Relaxed structures from a DFT study of gaseous AsH(CF3); name: hydrido(trifluoromethyl)arsenic

They can include metastable forms and fragments. An ion may have rearranged or come apart. Learned potentials proposed many of the starting structures.

The neutral form of AsH(CF3) (1 As, 1 C, 3 F and 1 H atoms, doublet), relaxed in ωB97X-D3(BJ):
6
pbc="F F F"
As -0.65 0.679 -1.294
H -1.439 1.427 -0.233
F 1.206 -1.198 -0.432
C 0.335 -0.334 0.123
F 1.042 0.478 0.93
F -0.493 -1.052 0.906

The cation of AsH(CF3) (1 As, 1 C, 3 F and 1 H atoms, charge +1, singlet), relaxed in ωB97X-D3(BJ):
6
pbc="F F F"
As -1.021 -0.811 -0.103
H -0.646 -0.854 1.38
F -1.852 0.683 -0.064
C 0.772 0.126 -0.327
F 0.879 1.341 -0.601
F 1.868 -0.485 -0.285

The anion of AsH(CF3) (1 As, 1 C, 3 F and 1 H atoms, charge -1, singlet), relaxed in ωB97X-D3(BJ):
6
pbc="F F F"
As -0.621 0.653 -1.354
H -1.439 1.449 -0.339
F 1.214 -1.206 -0.378
C 0.303 -0.307 0.119
F 1.031 0.467 0.994
F -0.489 -1.057 0.958
